Relaxed structures from a DFT study of S substituting for Ti at the coincidence interface of C54 TiSi2(001) with Ru(0001)

They can include metastable forms and reference structures, such as a clean host or a free molecule. Learned potentials proposed many of the starting structures, and made any amorphous part.

A periodic cell (Ru48SSi56Ti27), relaxed in r2SCAN with the first 24 atoms held:
132
Lattice="9.5153 0 0 4.7153 8.2648 0 -1.969 -2.0813 23.2306" pbc="T T T"
Ru 2.445 -1.379 18.909
Ru 7.202 -1.379 18.909
Ru 4.803 2.753 18.909
Ru 9.56 2.753 18.909
Ru 0.071 0.02 18.952
Ru 4.828 0.02 18.952
Ru 2.451 1.391 18.99
Ru 7.209 1.391 18.99
Ru 2.429 4.152 18.952
Ru 7.186 4.152 18.952
Ru 4.808 5.523 18.99
Ru 9.566 5.523 18.99
Si -0.658 -1.303 20.881
Si 4.1 -1.303 20.881
Si 1.756 -0.006 20.886
Si 6.514 -0.006 20.886
Si 1.7 2.829 20.881
Si 6.458 2.829 20.881
Si 4.114 4.127 20.886
Si 8.872 4.127 20.886
Ti 4.128 1.396 21.057
Ti 8.885 1.396 21.057
Ti 6.485 5.529 21.057
Ti 11.243 5.529 21.057
Si 0.187 0.095 2.024
Si 4.945 0.094 2.025
Ti 2.603 1.489 2.037
Ti 7.362 1.488 2.033
Si 5.017 2.884 2.027
Si 9.775 2.886 2.032
Si 2.547 4.229 2.022
Si 7.304 4.228 2.023
Ti 4.96 5.621 2.03
Ti 9.719 5.621 2.036
Si 7.373 7.016 2.029
Si 12.132 7.017 2.03
Si 3.828 0.816 4.164
Si 8.585 0.818 4.163
Si 1.374 2.159 4.167
Si 6.133 2.153 4.16
Ti 3.777 3.547 4.152
Ti 8.533 3.549 4.16
Si 6.177 4.947 4.155
Si 10.939 4.942 4.161
Si 3.739 6.291 4.157
Si 8.495 6.296 4.16
Ti 6.14 7.691 4.156
Ti 10.894 7.686 4.16
Si 1.453 0.825 6.297
Si 6.209 0.834 6.29
Si 8.518 2.139 6.297
Si 3.757 2.153 6.301
Ti 6.162 3.554 6.277
Ti 10.934 3.558 6.302
Si 8.563 4.949 6.281
Si 3.826 4.956 6.282
Si 6.108 6.281 6.286
Si 10.871 6.288 6.28
Ti 8.508 7.686 6.296
Ti 13.281 7.679 6.288
Si 7.351 0.043 8.419
Si 2.549 0.051 8.425
Si 2.688 2.947 8.448
Si 7.355 2.899 8.42
Si 9.684 4.175 8.41
Si 4.942 4.297 8.421
Ti 7.382 5.615 8.44
Ti 12.042 5.605 8.417
Si 4.993 6.924 8.434
Si 9.741 7.04 8.413
Ti 9.731 1.435 8.465
Ti 4.991 1.515 8.46
Ti 2.52 1.487 10.503
Ti 7.282 1.463 10.489
Ti 9.608 5.611 10.488
Si 4.873 0.087 10.666
Si 0.128 0.233 10.713
Si 4.916 2.616 10.729
Si 9.64 2.793 10.677
Si 2.306 4.169 10.667
Si 7.34 4.164 10.658
Si 7.363 7.016 10.665
Si 11.898 6.989 10.657
S 4.795 5.53 11
Ru 3.968 4.069 12.475
Ru 3.965 6.961 12.519
Ru 1.672 0.023 12.584
Ru 6.396 0.022 12.604
Ru 1.619 2.744 12.644
Ru 6.425 2.749 12.62
Ru 8.79 4.145 12.613
Ru 6.432 5.519 12.559
Ru 4.011 1.348 12.69
Ru 8.767 1.406 12.696
Ru 11.106 5.517 12.661
Ru 8.777 6.892 12.65
Ru 0.069 0.002 14.74
Ru 4.803 2.77 14.733
Ru 2.438 4.142 14.741
Ru 7.181 4.161 14.734
Ru 4.795 5.515 14.715
Ru 9.557 5.515 14.748
Ru 7.161 6.882 14.737
Ru 11.938 6.895 14.732
Ru 4.829 0.01 14.777
Ru 2.428 1.385 14.753
Ru 7.183 1.384 14.753
Ru 9.565 2.761 14.775
Ru -0.716 -1.374 16.804
Ru 4.036 -1.377 16.817
Ru 1.66 0.006 16.822
Ru 6.426 0 16.816
Ru 4.019 1.39 16.84
Ru 8.777 1.371 16.84
Ru 1.648 2.769 16.818
Ru 6.397 2.767 16.821
Ru 4.019 4.141 16.803
Ru 8.767 4.145 16.815
Ru 6.374 5.514 16.832
Ru 11.137 5.514 16.846
Si 0.576 -1.973 23.143
Si 5.335 -1.973 23.142
Ti 3 -0.589 23.1
Ti 7.758 -0.588 23.101
Si 0.665 0.791 23.131
Si 5.422 0.791 23.13
Si 2.935 2.158 23.141
Si 7.692 2.158 23.144
Ti 5.356 3.543 23.099
Ti 10.116 3.545 23.099
Si 3.022 4.925 23.13
Si 7.78 4.923 23.132

A periodic cell (Ru48SSi56Ti27), relaxed in r2SCAN with the first 24 atoms held:
132
Lattice="9.5153 0 0 4.7153 8.2648 0 -1.969 -2.0813 23.2306" pbc="T T T"
Ru 2.445 -1.379 18.909
Ru 7.202 -1.379 18.909
Ru 4.803 2.753 18.909
Ru 9.56 2.753 18.909
Ru 0.071 0.02 18.952
Ru 4.828 0.02 18.952
Ru 2.451 1.391 18.99
Ru 7.209 1.391 18.99
Ru 2.429 4.152 18.952
Ru 7.186 4.152 18.952
Ru 4.808 5.523 18.99
Ru 9.566 5.523 18.99
Si -0.658 -1.303 20.881
Si 4.1 -1.303 20.881
Si 1.756 -0.006 20.886
Si 6.514 -0.006 20.886
Si 1.7 2.829 20.881
Si 6.458 2.829 20.881
Si 4.114 4.127 20.886
Si 8.872 4.127 20.886
Ti 4.128 1.396 21.057
Ti 8.885 1.396 21.057
Ti 6.485 5.529 21.057
Ti 11.243 5.529 21.057
Si 0.182 0.09 2.02
Si 4.929 0.104 2.018
Ti 2.588 1.49 2.028
Ti 7.356 1.487 2.02
Si 5.003 2.886 2.026
Si 9.765 2.889 2.033
Si 2.537 4.224 2.023
Si 7.299 4.224 2.019
Ti 4.951 5.619 2.03
Ti 9.712 5.624 2.029
Si 7.362 7.02 2.022
Si 12.124 7.019 2.017
Si 6.12 2.154 4.137
Si 6.161 4.943 4.146
Si 3.725 6.306 4.147
Si 8.484 6.288 4.141
Ti 10.88 7.686 4.132
Si 3.817 0.839 4.157
Si 8.569 0.812 4.153
Si 1.368 2.155 4.163
Ti 3.764 3.545 4.165
Ti 8.518 3.543 4.173
Si 10.925 4.938 4.15
Ti 6.135 7.693 4.162
Ti 8.488 7.663 6.247
Si 1.47 0.843 6.291
Si 6.104 0.86 6.251
Si 8.445 2.091 6.3
Ti 6.184 3.578 6.267
Ti 10.939 3.552 6.278
Si 3.774 4.975 6.256
Si 8.584 4.962 6.295
Si 6.093 6.279 6.278
Si 10.877 6.304 6.261
Ti 13.233 7.699 6.294
Si 3.868 2.127 6.37
Si 4.87 4.264 8.337
Si 9.651 6.875 8.327
Si 2.564 0.057 8.395
Si 2.62 2.908 8.437
Si 7.602 3.027 8.419
Si 9.762 4.211 8.42
Ti 12.083 5.627 8.45
Si 5.059 7.022 8.407
Si 7.601 -0.052 8.546
Ti 9.752 1.491 8.462
Ti 7.297 5.58 8.455
S 5.697 1.343 9.004
Ti 2.478 1.472 10.523
Ti 4.893 5.567 10.48
Ti 9.666 5.665 10.485
Ti 7.422 1.533 10.568
Si 4.805 -0.009 10.741
Si 0.16 0.056 10.677
Si 4.792 2.909 10.732
Si 9.726 2.868 10.668
Si 2.484 4.272 10.698
Si 7.26 4.269 10.701
Si 7.273 6.9 10.69
Si 12.055 6.908 10.714
Ru 1.673 0.004 12.575
Ru 6.418 0 12.556
Ru 4.038 1.391 12.577
Ru 1.654 2.765 12.611
Ru 6.391 2.768 12.588
Ru 8.793 4.146 12.575
Ru 4.028 6.886 12.62
Ru 8.801 1.365 12.669
Ru 4 4.189 12.651
Ru 6.364 5.519 12.666
Ru 11.121 5.502 12.678
Ru 8.749 6.85 12.674
Ru 4.83 0.017 14.742
Ru 2.45 1.383 14.713
Ru 7.187 1.383 14.718
Ru 4.811 2.751 14.744
Ru 7.187 4.137 14.747
Ru 11.924 6.896 14.747
Ru 0.079 0.008 14.764
Ru 9.573 2.759 14.754
Ru 2.422 4.141 14.775
Ru 4.799 5.527 14.757
Ru 9.551 5.502 14.756
Ru 7.16 6.889 14.768
Ru -0.719 -1.367 16.822
Ru 4.045 -1.369 16.817
Ru 1.666 0.013 16.819
Ru 6.419 0.012 16.811
Ru 4.022 1.381 16.838
Ru 8.773 1.381 16.839
Ru 1.645 2.752 16.819
Ru 6.399 2.757 16.812
Ru 4.021 4.136 16.819
Ru 8.774 4.134 16.821
Ru 6.378 5.509 16.845
Ru 11.133 5.516 16.844
Si 0.574 -1.972 23.138
Si 5.331 -1.974 23.134
Ti 2.995 -0.588 23.095
Ti 7.754 -0.588 23.099
Si 0.661 0.793 23.13
Si 5.42 0.793 23.129
Si 2.93 2.159 23.136
Si 7.687 2.158 23.14
Ti 5.354 3.543 23.097
Ti 10.111 3.542 23.097
Si 3.02 4.922 23.128
Si 7.775 4.925 23.127

A periodic cell (Ru48SSi56Ti27), relaxed in r2SCAN with the first 24 atoms held:
132
Lattice="9.5153 0 0 4.7153 8.2648 0 -1.969 -2.0813 23.2306" pbc="T T T"
Ru 2.445 -1.379 18.909
Ru 7.202 -1.379 18.909
Ru 4.803 2.753 18.909
Ru 9.56 2.753 18.909
Ru 0.071 0.02 18.952
Ru 4.828 0.02 18.952
Ru 2.451 1.391 18.99
Ru 7.209 1.391 18.99
Ru 2.429 4.152 18.952
Ru 7.186 4.152 18.952
Ru 4.808 5.523 18.99
Ru 9.566 5.523 18.99
Si -0.658 -1.303 20.881
Si 4.1 -1.303 20.881
Si 1.756 -0.006 20.886
Si 6.514 -0.006 20.886
Si 1.7 2.829 20.881
Si 6.458 2.829 20.881
Si 4.114 4.127 20.886
Si 8.872 4.127 20.886
Ti 4.128 1.396 21.057
Ti 8.885 1.396 21.057
Ti 6.485 5.529 21.057
Ti 11.243 5.529 21.057
Si 0.214 0.088 2.027
Si 4.974 0.086 2.034
Ti 2.631 1.482 2.041
Ti 7.39 1.481 2.036
Si 5.044 2.878 2.034
Si 9.804 2.878 2.036
Si 2.574 4.22 2.031
Si 7.334 4.219 2.025
Ti 4.987 5.616 2.034
Ti 9.748 5.614 2.042
Si 7.402 7.008 2.03
Si 12.16 7.012 2.038
Si 3.858 0.807 4.17
Si 8.617 0.804 4.169
Si 1.406 2.146 4.173
Si 6.166 2.137 4.161
Ti 3.808 3.54 4.168
Ti 8.566 3.537 4.165
Si 6.211 4.932 4.15
Si 10.973 4.935 4.174
Si 3.768 6.278 4.171
Si 8.529 6.285 4.166
Ti 6.172 7.681 4.158
Ti 10.926 7.67 4.176
Si 1.5 0.811 6.301
Si 6.254 0.82 6.298
Si 3.802 2.145 6.316
Si 8.561 2.124 6.303
Ti 6.216 3.535 6.27
Ti 10.973 3.542 6.307
Si 3.881 4.947 6.32
Si 8.619 4.943 6.282
Si 6.159 6.257 6.272
Si 10.927 6.263 6.32
Ti 8.557 7.675 6.3
Ti 13.329 7.664 6.304
Si 2.617 0.046 8.44
Si 7.393 0.038 8.434
Si 7.406 2.893 8.435
Si 5.049 4.23 8.416
Si 9.729 4.172 8.412
Ti 7.412 5.606 8.441
Si 5.109 6.968 8.411
Si 9.777 7.023 8.424
Ti 9.778 1.43 8.476
Ti 5.034 1.489 8.47
Si 2.714 2.93 8.454
Ti 12.154 5.596 8.523
Ti 2.525 1.479 10.514
Ti 7.283 1.456 10.501
Ti 9.6 5.595 10.494
S 4.268 5.586 10.609
Si 4.838 0.086 10.685
Si 0.14 0.24 10.73
Si 4.923 2.631 10.727
Si 9.611 2.784 10.692
Si 2.249 4.127 10.694
Si 7.267 4.215 10.676
Si 7.304 6.948 10.686
Si 11.799 7.021 10.696
Ru 3.975 4.136 12.431
Ru 3.966 6.923 12.49
Ru 1.662 0.008 12.579
Ru 6.374 0.052 12.636
Ru 6.41 2.778 12.608
Ru 8.772 4.153 12.608
Ru 6.358 5.53 12.586
Ru 8.764 6.899 12.644
Ru 3.999 1.369 12.689
Ru 8.755 1.411 12.699
Ru 1.603 2.738 12.657
Ru 11.096 5.524 12.675
Ru 0.061 0.005 14.738
Ru 4.795 2.781 14.734
Ru 2.436 4.143 14.736
Ru 7.163 4.178 14.727
Ru 4.767 5.524 14.698
Ru 9.548 5.52 14.745
Ru 7.147 6.878 14.731
Ru 11.932 6.907 14.73
Ru 4.809 0.021 14.779
Ru 2.421 1.388 14.754
Ru 7.176 1.396 14.754
Ru 9.548 2.767 14.777
Ru -0.721 -1.372 16.802
Ru 4.031 -1.373 16.819
Ru 1.658 0.003 16.813
Ru 6.417 0.006 16.816
Ru 4.015 1.395 16.842
Ru 8.773 1.374 16.841
Ru 1.64 2.77 16.817
Ru 6.394 2.776 16.812
Ru 4.016 4.149 16.8
Ru 8.761 4.149 16.818
Ru 6.36 5.518 16.832
Ru 11.135 5.516 16.84
Si 0.586 -1.979 23.149
Si 5.343 -1.98 23.148
Ti 3.008 -0.595 23.103
Ti 7.766 -0.593 23.103
Si 0.674 0.787 23.132
Si 5.43 0.785 23.128
Si 2.944 2.152 23.148
Ti 5.365 3.537 23.101
Ti 10.125 3.54 23.104
Si 3.031 4.92 23.13
Si 7.788 4.917 23.133
Si 7.701 2.152 23.15

A slab (Ru48SSi56Ti27), relaxed in r2SCAN with the first 24 atoms held:
132
Lattice="9.5153 0 0 4.7153 8.2648 0 0 0 34.15" pbc="T T F"
Ru 4.803 2.753 12.722
Ru 9.56 2.753 12.722
Ru 7.16 6.886 12.722
Ru 11.917 6.886 12.722
Ru 0.071 0.02 12.765
Ru 4.828 0.02 12.765
Ru 2.451 1.391 12.802
Ru 7.209 1.391 12.802
Ru 2.429 4.152 12.765
Ru 7.186 4.152 12.765
Ru 4.808 5.523 12.802
Ru 9.566 5.523 12.802
Si 1.7 2.829 14.694
Si 6.458 2.829 14.694
Si 4.114 4.127 14.698
Si 8.872 4.127 14.698
Si 4.057 6.962 14.694
Si 8.815 6.962 14.694
Si 6.471 8.259 14.698
Si 11.229 8.259 14.698
Ti 4.128 1.396 14.869
Ti 8.885 1.396 14.869
Ti 6.485 5.529 14.869
Ti 11.243 5.529 14.869
Ru 1.663 0.004 6.504
Ru 6.421 0.004 6.504
Ru 4.032 1.383 6.506
Ru 8.79 1.382 6.506
Ru 1.649 2.764 6.504
Ru 6.407 2.764 6.504
Ru 4.021 4.136 6.504
Ru 8.778 4.136 6.504
Ru 6.39 5.515 6.506
Ru 11.147 5.515 6.506
Ru 4.007 6.896 6.504
Ru 8.765 6.896 6.504
Ru 0.073 0.011 8.525
Ru 4.831 0.011 8.525
Ru 2.445 1.387 8.525
Ru 7.203 1.387 8.525
Ru 4.816 2.761 8.523
Ru 9.574 2.761 8.523
Ru 2.431 4.144 8.525
Ru 7.188 4.144 8.525
Ru 4.803 5.519 8.525
Ru 9.561 5.519 8.524
Ru 7.174 6.893 8.523
Ru 11.931 6.894 8.523
Ru 1.664 0.004 10.62
Ru 6.421 0.004 10.619
Ru 4.027 1.385 10.638
Ru 8.784 1.385 10.638
Ru 1.639 2.765 10.62
Ru 6.396 2.765 10.62
Ru 4.021 4.136 10.619
Ru 8.779 4.136 10.619
Ru 6.384 5.517 10.639
Ru 11.142 5.517 10.639
Ru 3.996 6.897 10.62
Ru 8.754 6.897 10.62
Si 0.667 0.8 16.945
Si 5.424 0.799 16.945
Ti 5.359 3.553 16.917
Ti 10.118 3.552 16.915
Si 3.025 4.933 16.946
Si 7.781 4.931 16.945
Ti 7.717 7.685 16.915
Ti 12.476 7.685 16.916
Si 2.936 2.166 16.956
Si 7.694 2.166 16.958
Si 5.293 6.299 16.956
Si 10.052 6.299 16.956
Si 3.047 0.81 19.077
Si 7.804 0.811 19.082
Si 5.338 2.155 19.075
Si 10.088 2.156 19.073
Ti 2.994 3.547 19.083
Ti 7.752 3.548 19.084
Si 5.407 4.945 19.081
Si 10.165 4.943 19.076
Si 7.696 6.288 19.07
Si 12.45 6.287 19.074
Ti 5.349 7.681 19.084
Ti 10.108 7.681 19.082
Si 4.166 0.093 21.208
Si 8.927 0.099 21.215
Ti 1.809 1.482 21.205
Ti 6.565 1.478 21.214
Si 4.215 2.871 21.215
Si 8.973 2.876 21.227
Si 6.522 4.216 21.218
Si 11.279 4.211 21.207
Ti 4.165 5.613 21.212
Ti 8.929 5.606 21.201
Si 6.571 6.997 21.206
Si 11.329 7.009 21.209
Si 1.79 0.082 23.3
Si 6.547 0.084 23.349
Si 6.609 2.892 23.349
Si 4.157 4.214 23.335
Ti 11.3 5.606 23.329
Si 4.159 7.017 23.331
Si 8.949 6.999 23.31
Ti 4.2 1.478 23.355
Ti 8.927 1.489 23.369
Si 1.835 2.873 23.351
Si 8.893 4.208 23.366
Ti 6.58 5.608 23.351
Si 0.646 0.763 25.448
Si 5.32 6.291 25.417
Si 10.079 6.325 25.413
Ti 7.704 7.628 25.407
Si 5.473 0.839 25.496
Si 2.963 2.096 25.502
Ti 5.312 3.524 25.496
Ti 10.166 3.548 25.513
Si 2.997 4.948 25.45
Ti 12.501 7.715 25.51
Si 7.72 2.297 25.568
Si 7.74 4.822 25.628
Si 5.455 5.097 27.493
Si 10.134 5.163 27.517
Si 8.157 1.017 27.555
Si 10.409 1.916 27.618
Si 4.927 2.029 27.632
Ti 2.886 3.568 27.571
Si 12.51 6.174 27.557
Si 7.754 6.327 27.617
Ti 5.388 7.618 27.576
Ti 10.128 7.678 27.594
Si 3.001 0.566 27.681
S 6.483 1.233 29.003

A slab (Ru48SSi56Ti27), relaxed in r2SCAN with the first 24 atoms held:
132
Lattice="9.5153 0 0 4.7153 8.2648 0 0 0 34.15" pbc="T T F"
Ru 4.803 2.753 12.722
Ru 9.56 2.753 12.722
Ru 7.16 6.886 12.722
Ru 11.917 6.886 12.722
Ru 0.071 0.02 12.765
Ru 4.828 0.02 12.765
Ru 2.451 1.391 12.802
Ru 7.209 1.391 12.802
Ru 2.429 4.152 12.765
Ru 7.186 4.152 12.765
Ru 4.808 5.523 12.802
Ru 9.566 5.523 12.802
Si 1.7 2.829 14.694
Si 6.458 2.829 14.694
Si 4.114 4.127 14.698
Si 8.872 4.127 14.698
Si 4.057 6.962 14.694
Si 8.815 6.962 14.694
Si 6.471 8.259 14.698
Si 11.229 8.259 14.698
Ti 4.128 1.396 14.869
Ti 8.885 1.396 14.869
Ti 6.485 5.529 14.869
Ti 11.243 5.529 14.869
S 4.802 5.523 4.91
Ru 3.955 4.03 6.438
Ru 6.518 5.515 6.439
Ru 13.452 7.013 6.436
Ru 1.689 0.046 6.517
Ru 6.449 0.011 6.501
Ru 4.006 1.412 6.503
Ru 8.765 1.363 6.503
Ru 6.435 2.719 6.517
Ru 1.676 2.756 6.499
Ru 8.764 4.172 6.501
Ru 11.098 5.515 6.518
Ru 8.756 6.869 6.5
Ru 0.07 0.013 8.523
Ru 4.829 0.013 8.525
Ru 2.447 1.395 8.535
Ru 7.206 1.378 8.536
Ru 4.815 2.763 8.521
Ru 9.572 2.764 8.522
Ru 2.431 4.138 8.52
Ru 7.189 4.148 8.523
Ru 4.803 5.521 8.539
Ru 9.553 5.521 8.534
Ru 7.176 6.887 8.518
Ru 11.93 6.898 8.518
Ru 1.664 0.003 10.629
Ru 4.03 1.387 10.638
Ru 8.788 1.384 10.638
Ru 1.636 2.77 10.619
Ru 6.398 2.765 10.631
Ru 4.018 4.141 10.615
Ru 8.774 4.135 10.618
Ru 6.379 5.517 10.638
Ru 11.142 5.515 10.649
Ru 3.995 6.896 10.615
Ru 8.75 6.902 10.619
Ru 11.136 8.263 10.619
Si 0.665 0.798 16.945
Si 5.423 0.797 16.946
Ti 5.36 3.549 16.914
Ti 10.115 3.551 16.916
Si 3.023 4.928 16.946
Si 7.782 4.933 16.947
Ti 7.716 7.684 16.916
Ti 12.474 7.681 16.915
Si 2.935 2.165 16.957
Si 7.692 2.164 16.956
Si 5.292 6.295 16.957
Si 10.049 6.296 16.957
Si 3.043 0.81 19.082
Si 7.802 0.808 19.075
Si 5.326 2.154 19.073
Si 10.092 2.152 19.073
Ti 2.99 3.546 19.087
Ti 7.748 3.546 19.084
Si 5.404 4.941 19.077
Si 10.166 4.941 19.083
Si 7.692 6.286 19.073
Si 12.451 6.286 19.073
Ti 5.348 7.679 19.079
Ti 10.105 7.678 19.085
Si 4.167 0.096 21.212
Si 8.922 0.088 21.201
Ti 1.805 1.483 21.213
Ti 6.565 1.481 21.204
Si 4.216 2.88 21.228
Si 8.973 2.875 21.21
Si 6.518 4.211 21.21
Si 11.277 4.211 21.228
Ti 4.168 5.603 21.207
Ti 8.922 5.611 21.211
Si 6.568 7.003 21.206
Si 11.325 6.993 21.211
Si 1.799 0.088 23.332
Si 6.548 0.086 23.306
Ti 8.946 1.476 23.335
Si 6.585 2.872 23.346
Si 8.914 4.209 23.341
Ti 6.542 5.605 23.335
Si 4.185 6.998 23.31
Si 8.926 7.009 23.321
Ti 4.164 1.486 23.362
Si 1.851 2.887 23.375
Si 4.121 4.205 23.378
Ti 11.332 5.608 23.363
Si 0.671 0.791 25.438
Si 5.382 0.761 25.438
Si 5.306 6.311 25.423
Si 10.086 6.319 25.434
Ti 12.466 7.637 25.418
Si 7.731 2.099 25.479
Ti 10.072 3.531 25.522
Ti 5.418 3.554 25.52
Si 7.76 4.941 25.459
Ti 7.728 7.697 25.48
Si 3.005 2.31 25.619
Si 2.977 4.831 25.661
Si 5.378 1.942 27.54
Si 5.405 5.15 27.541
Si 10.13 5.141 27.53
Si 7.753 0.7 27.61
Si 3.012 0.921 27.593
Si 9.98 1.942 27.567
Ti 7.722 3.517 27.559
Si 7.73 6.193 27.579
Ti 5.382 7.673 27.585
Ti 10.075 7.672 27.598
Si 12.462 6.403 27.664

A slab (Ru48SSi56Ti27), relaxed in r2SCAN with the first 24 atoms held:
132
Lattice="9.5153 0 0 4.7153 8.2648 0 0 0 34.15" pbc="T T F"
Ru 4.803 2.753 12.722
Ru 9.56 2.753 12.722
Ru 7.16 6.886 12.722
Ru 11.917 6.886 12.722
Ru 0.071 0.02 12.765
Ru 4.828 0.02 12.765
Ru 2.451 1.391 12.802
Ru 7.209 1.391 12.802
Ru 2.429 4.152 12.765
Ru 7.186 4.152 12.765
Ru 4.808 5.523 12.802
Ru 9.566 5.523 12.802
Si 1.7 2.829 14.694
Si 6.458 2.829 14.694
Si 4.114 4.127 14.698
Si 8.872 4.127 14.698
Si 4.057 6.962 14.694
Si 8.815 6.962 14.694
Si 6.471 8.259 14.698
Si 11.229 8.259 14.698
Ti 4.128 1.396 14.869
Ti 8.885 1.396 14.869
Ti 6.485 5.529 14.869
Ti 11.243 5.529 14.869
Ru 1.663 0.003 6.504
Ru 6.421 0.004 6.504
Ru 4.032 1.382 6.506
Ru 8.79 1.383 6.506
Ru 1.649 2.764 6.504
Ru 6.407 2.764 6.504
Ru 4.021 4.136 6.504
Ru 8.778 4.136 6.504
Ru 6.39 5.515 6.506
Ru 11.147 5.515 6.506
Ru 4.007 6.896 6.504
Ru 8.765 6.897 6.504
Ru 0.073 0.011 8.525
Ru 4.831 0.011 8.525
Ru 2.445 1.387 8.525
Ru 7.203 1.387 8.525
Ru 4.816 2.761 8.523
Ru 9.574 2.761 8.523
Ru 2.431 4.144 8.525
Ru 7.188 4.143 8.525
Ru 4.803 5.519 8.525
Ru 9.561 5.519 8.524
Ru 7.174 6.894 8.523
Ru 11.931 6.894 8.523
Ru 1.664 0.004 10.62
Ru 6.421 0.004 10.619
Ru 4.026 1.385 10.638
Ru 8.784 1.385 10.638
Ru 1.639 2.765 10.62
Ru 6.397 2.765 10.62
Ru 4.021 4.136 10.62
Ru 8.779 4.136 10.619
Ru 6.384 5.517 10.639
Ru 11.142 5.517 10.638
Ru 3.997 6.897 10.62
Ru 8.754 6.897 10.62
Si 0.666 0.798 16.946
Si 5.424 0.801 16.947
Ti 5.359 3.552 16.915
Ti 10.117 3.551 16.916
Si 3.023 4.931 16.943
Si 7.782 4.932 16.947
Ti 7.718 7.684 16.915
Ti 12.475 7.686 16.917
Si 2.937 2.164 16.959
Si 7.693 2.166 16.957
Si 5.296 6.298 16.958
Si 10.051 6.3 16.957
Si 3.047 0.81 19.079
Si 7.806 0.81 19.082
Si 5.329 2.157 19.074
Si 10.094 2.155 19.074
Ti 7.75 3.545 19.087
Ti 2.992 3.55 19.081
Si 5.407 4.941 19.079
Si 10.159 4.945 19.078
Si 7.694 6.287 19.072
Si 12.456 6.286 19.069
Ti 5.349 7.681 19.085
Ti 10.106 7.682 19.084
Si 4.169 0.092 21.213
Si 8.925 0.091 21.223
Ti 1.807 1.477 21.207
Ti 6.566 1.484 21.203
Si 4.209 2.883 21.221
Si 8.972 2.871 21.219
Si 6.519 4.212 21.213
Si 11.277 4.226 21.206
Ti 4.173 5.612 21.205
Ti 8.92 5.612 21.212
Si 6.576 7.004 21.207
Si 11.33 6.985 21.198
Si 1.806 0.08 23.349
Si 6.582 0.055 23.282
Ti 4.176 1.489 23.339
Si 1.832 2.909 23.322
Si 8.899 4.22 23.34
Ti 6.54 5.61 23.328
Si 4.205 6.994 23.336
Ti 8.95 1.487 23.373
Si 6.582 2.873 23.355
Si 4.119 4.208 23.37
Ti 11.324 5.608 23.352
Si 8.931 7.015 23.36
Si 5.514 0.716 25.401
Si 0.731 0.799 25.473
Si 7.68 2.11 25.54
Si 2.864 2.29 25.479
Ti 5.364 3.52 25.51
Ti 10.052 3.525 25.504
Si 7.74 4.954 25.462
Si 5.334 6.274 25.456
Si 10.086 6.288 25.452
Ti 12.48 7.642 25.455
Ti 7.762 7.762 25.536
Si 2.974 4.819 25.625
Si 4.396 1.7 27.237
Si 5.467 5.07 27.544
Ti 7.729 3.57 27.636
Si 10.195 4.989 27.647
Si 7.853 6.184 27.605
Si 12.488 6.277 27.634
Ti 10.145 7.621 27.619
Ti 5.311 7.659 27.601
Si 7.714 0.748 27.673
Si 9.851 2 27.68
Si 2.915 0.18 28.205
S 9.644 3.534 29.312
